Relaxed structures from a DFT study of the ligand transfer F* + Al(CH3)3 → CH3* + AlF(CH3)2, which hands CH3 to a top Hf atom (originally bonded to 6 F) on amorphous HfF4

They can include metastable forms and reference structures, such as a clean host or a free molecule. Learned potentials proposed many of the starting structures, and made any amorphous part.

A slab (AlC3F84H9Hf21), relaxed in r2SCAN+rVV10 with the first 41 atoms held:
118
Lattice="11.8 0 0 0 11.8 0 0 0 30" pbc="T T F"
F 5.717 9.584 6
F 1.492 7.548 6.907
F 9.397 2.659 7.144
F 1.214 11.111 7.293
F 5.964 4.958 7.647
F 2.848 3.16 7.697
F 9.274 11.02 7.718
F 5.382 11.571 7.737
F 3.58 6.214 7.822
F 3.494 8.928 7.803
Hf 5.394 9.531 7.841
F 5.854 7.575 8.051
F 11.416 1.073 8.326
F 5.754 2.096 8.572
F 0.294 3.442 8.555
F 7.288 9.639 8.612
F 8.407 6.707 8.658
Hf 2.073 7.484 8.687
Hf 10.201 2.698 8.822
F 10.072 4.825 8.817
F 11.653 7.276 8.796
F 3.118 0.094 8.944
F 1.584 5.478 9.087
Hf 5.205 5.897 9.073
Hf 1.021 11.507 9.11
F 1.482 9.423 9.271
Hf 2.189 3.504 9.42
Hf 8.826 10.73 9.517
Hf 5.036 0.693 9.615
F 9.318 0.978 9.594
F 9.474 8.8 9.646
Hf 9.971 6.732 9.745
F 4.931 10.3 9.732
F 11.016 10.793 9.744
F 8.427 3.249 9.844
F 3.878 7.447 9.807
F 1.375 1.622 9.867
F 7.02 11.754 9.894
F 3.743 4.77 10.005
F 3.712 2.307 10.123
F 6.196 4.356 10.172
F 6.256 6.864 10.535
F 10.856 2.754 10.869
F 1.64 7.384 10.866
F 10.878 5.303 10.993
F 1.71 11.213 11.121
F 6.029 1.935 11.171
F 1.315 3.743 11.302
F 8.639 6.658 11.3
F 11.043 7.714 11.315
F 4.146 0.234 11.481
F 7.328 8.958 11.546
Hf 7.357 3.412 11.551
F 9.019 11.05 11.589
F 8.416 1.658 12.027
F 11.302 0.347 12.109
F 9.152 4.083 12.252
F 6.876 5.196 12.382
Hf 11.369 3.98 12.477
Hf 6.959 7.31 12.473
F 2.301 9.231 12.511
F 4.916 7.197 12.647
F 0.733 5.688 12.682
Hf 0.799 7.749 12.676
Hf 2.846 11.168 12.776
F 11.52 9.504 12.871
F 4.636 10.118 12.894
F 2.409 1.383 13.048
Hf 9.693 0.486 13.114
F 4.229 4.483 13.31
F 10.582 2.351 13.432
F 6.785 2.96 13.51
F 2.518 6.923 13.613
F 1.191 3.414 13.756
F 8.529 7.155 13.754
F 11.01 7.164 13.831
F 4.634 1.49 13.858
F 6.676 8.865 13.993
F 9.47 10.446 14.011
F 1.242 11.104 14.016
F 6.555 11.552 13.955
F 10.655 4.813 14.177
Hf 3.127 2.917 14.339
F 6.205 6.351 14.438
Hf 4.209 6.285 14.52
F 8.387 1.256 14.613
F 1.023 8.601 14.688
F 10.919 0.28 14.805
F 3.545 11.026 14.785
F 4.231 8.417 14.858
Hf 5.372 10.122 14.859
Hf 11.409 10.069 14.944
Hf 6.416 1.67 15.068
F 2.869 4.765 15.217
Hf 9.752 6.393 15.331
F 4.959 3.131 15.469
F 8.509 4.96 15.489
F 10.254 8.571 15.64
F 2.545 1.976 15.84
H 8.037 7.851 15.953
F 5.549 0.072 16.064
H 8.478 10.77 16.228
F 4.426 6.378 16.388
F 11.067 6.064 16.641
F 5.935 9.351 16.61
F 7.085 2.234 16.717
F 0.266 10.422 16.668
C 8.152 7.454 16.965
H 7.587 6.548 17.157
C 8.431 10.675 17.322
H 9.149 7.494 17.41
H 9.468 10.603 17.668
H 8.046 11.624 17.708
Al 7.359 9.109 17.846
H 5.778 8.044 19.547
C 6.494 8.87 19.566
H 5.951 9.765 19.883
H 7.217 8.646 20.356

A slab (AlC3F84H9Hf21), relaxed in r2SCAN+rVV10 with the first 41 atoms held:
118
Lattice="11.8 0 0 0 11.8 0 0 0 30" pbc="T T F"
F 5.717 9.584 6
F 1.492 7.548 6.907
F 9.397 2.659 7.144
F 1.214 11.111 7.293
F 5.964 4.958 7.647
F 2.848 3.16 7.697
F 9.274 11.02 7.718
F 5.382 11.571 7.737
F 3.58 6.214 7.822
F 3.494 8.928 7.803
Hf 5.394 9.531 7.841
F 5.854 7.575 8.051
F 11.416 1.073 8.326
F 5.754 2.096 8.572
F 0.294 3.442 8.555
F 7.288 9.639 8.612
F 8.407 6.707 8.658
Hf 2.073 7.484 8.687
Hf 10.201 2.698 8.822
F 10.072 4.825 8.817
F 11.653 7.276 8.796
F 3.118 0.094 8.944
F 1.584 5.478 9.087
Hf 5.205 5.897 9.073
Hf 1.021 11.507 9.11
F 1.482 9.423 9.271
Hf 2.189 3.504 9.42
Hf 8.826 10.73 9.517
Hf 5.036 0.693 9.615
F 9.318 0.978 9.594
F 9.474 8.8 9.646
Hf 9.971 6.732 9.745
F 4.931 10.3 9.732
F 11.016 10.793 9.744
F 8.427 3.249 9.844
F 3.878 7.447 9.807
F 1.375 1.622 9.867
F 7.02 11.754 9.894
F 3.743 4.77 10.005
F 3.712 2.307 10.123
F 6.196 4.356 10.172
F 6.257 6.863 10.535
F 10.855 2.755 10.869
F 1.642 7.384 10.867
F 10.877 5.303 10.994
F 1.711 11.212 11.121
F 6.028 1.935 11.171
F 1.314 3.744 11.302
F 8.64 6.658 11.301
F 11.044 7.714 11.314
F 4.147 0.233 11.481
F 7.328 8.957 11.548
Hf 7.356 3.411 11.551
F 9.018 11.051 11.588
F 8.415 1.658 12.025
F 11.302 0.349 12.107
F 9.151 4.083 12.252
F 6.875 5.195 12.382
Hf 11.368 3.98 12.477
Hf 6.96 7.309 12.474
F 2.304 9.231 12.512
F 4.916 7.195 12.648
F 0.732 5.688 12.684
Hf 0.8 7.749 12.676
Hf 2.847 11.168 12.778
F 11.523 9.505 12.868
F 4.639 10.118 12.894
F 2.408 1.383 13.044
Hf 9.693 0.488 13.112
F 4.229 4.479 13.309
F 10.581 2.352 13.433
F 6.781 2.958 13.509
F 2.518 6.922 13.615
F 1.189 3.412 13.755
F 8.528 7.151 13.758
F 11.009 7.165 13.827
F 4.63 1.483 13.859
F 6.677 8.862 13.994
F 9.473 10.444 14.003
F 1.241 11.105 14.016
F 6.556 11.549 13.957
F 10.651 4.815 14.178
Hf 3.125 2.914 14.338
F 6.205 6.348 14.439
Hf 4.209 6.28 14.518
F 8.387 1.259 14.61
F 1.021 8.601 14.687
F 10.917 0.28 14.804
F 3.542 11.019 14.786
F 4.235 8.411 14.859
Hf 5.372 10.118 14.86
Hf 11.408 10.07 14.941
Hf 6.415 1.666 15.068
F 2.867 4.761 15.215
Hf 9.756 6.395 15.333
F 4.957 3.127 15.467
F 8.511 4.966 15.504
F 10.251 8.57 15.636
F 2.541 1.971 15.837
H 8.035 7.834 15.964
F 5.544 0.07 16.064
H 8.469 10.771 16.168
F 4.426 6.37 16.387
F 11.078 6.067 16.636
F 5.938 9.349 16.611
F 7.08 2.226 16.721
F 0.262 10.422 16.666
C 8.158 7.459 16.985
H 7.597 6.555 17.193
C 8.446 10.689 17.264
H 9.163 7.496 17.414
H 9.49 10.615 17.587
H 8.075 11.643 17.648
Al 7.381 9.136 17.835
H 5.82 8.155 19.617
C 6.533 8.982 19.573
H 5.989 9.896 19.829
H 7.261 8.817 20.372

A slab (CF83H3Hf21), relaxed in r2SCAN+rVV10 with the first 41 atoms held:
108
Lattice="11.8 0 0 0 11.8 0 0 0 30" pbc="T T F"
F 5.717 9.584 6
F 1.492 7.548 6.907
F 9.397 2.659 7.144
F 1.214 11.111 7.293
F 5.964 4.958 7.647
F 2.848 3.16 7.697
F 9.274 11.02 7.718
F 5.382 11.571 7.737
F 3.58 6.214 7.822
F 3.494 8.928 7.803
Hf 5.394 9.531 7.841
F 5.854 7.575 8.051
F 11.416 1.073 8.326
F 5.754 2.096 8.572
F 0.294 3.442 8.555
F 7.288 9.639 8.612
F 8.407 6.707 8.658
Hf 2.073 7.484 8.687
Hf 10.201 2.698 8.822
F 10.072 4.825 8.817
F 11.653 7.276 8.796
F 3.118 0.094 8.944
F 1.584 5.478 9.087
Hf 5.205 5.897 9.073
Hf 1.021 11.507 9.11
F 1.482 9.423 9.271
Hf 2.189 3.504 9.42
Hf 8.826 10.73 9.517
Hf 5.036 0.693 9.615
F 9.318 0.978 9.594
F 9.474 8.8 9.646
Hf 9.971 6.732 9.745
F 4.931 10.3 9.732
F 11.016 10.793 9.744
F 8.427 3.249 9.844
F 3.878 7.447 9.807
F 1.375 1.622 9.867
F 7.02 11.754 9.894
F 3.743 4.77 10.005
F 3.712 2.307 10.123
F 6.196 4.356 10.172
F 6.255 6.862 10.545
F 10.857 2.776 10.878
F 1.645 7.31 10.86
F 10.916 5.342 11.004
F 1.73 11.204 11.127
F 6.024 1.933 11.164
F 11.088 7.798 11.204
F 1.275 3.83 11.302
F 8.699 6.644 11.339
F 4.161 0.222 11.477
F 7.429 8.933 11.469
Hf 7.337 3.414 11.551
F 9.026 11.045 11.6
F 8.41 1.662 12.022
F 11.287 0.414 12.107
F 9.144 4.102 12.208
F 6.867 5.191 12.408
Hf 7.03 7.316 12.446
Hf 11.319 3.984 12.492
F 2.3 9.205 12.492
Hf 0.772 7.765 12.624
F 5.075 7.05 12.846
F 11.598 9.595 12.805
Hf 2.902 11.118 12.786
F 0.569 5.72 12.893
F 4.652 10.053 12.85
F 2.352 1.316 13.024
Hf 9.676 0.484 13.116
F 4.029 4.396 13.293
F 10.49 2.384 13.461
F 6.772 2.947 13.501
F 2.525 6.91 13.475
F 10.749 7.408 13.568
F 1.084 3.355 13.737
F 4.6 1.459 13.787
F 8.348 6.835 13.908
F 6.74 8.797 13.901
F 6.552 11.527 13.926
F 9.492 10.418 14.039
F 1.311 11.016 14.096
F 10.414 4.847 14.215
Hf 3.054 2.833 14.319
F 8.368 1.201 14.613
Hf 4.049 6.216 14.662
F 0.919 8.469 14.666
F 10.958 0.271 14.762
F 3.62 10.988 14.772
F 5.9 5.789 14.884
F 4.308 8.371 14.873
Hf 5.459 10.046 14.885
Hf 11.423 10.057 14.899
Hf 6.359 1.637 15.036
F 2.756 4.64 15.264
Hf 9.992 6.521 15.342
F 4.852 3.02 15.477
F 10.206 8.552 15.716
F 2.434 1.866 15.799
F 5.558 0.089 16.065
F 11.524 6.137 16.36
F 6.304 9.426 16.45
F 3.758 6.562 16.487
F 7.119 2.365 16.586
H 7.975 5.1 16.598
H 7.561 6.801 16.692
F 0.187 10.393 16.65
C 8.4 6.102 16.75
H 8.795 6.127 17.773
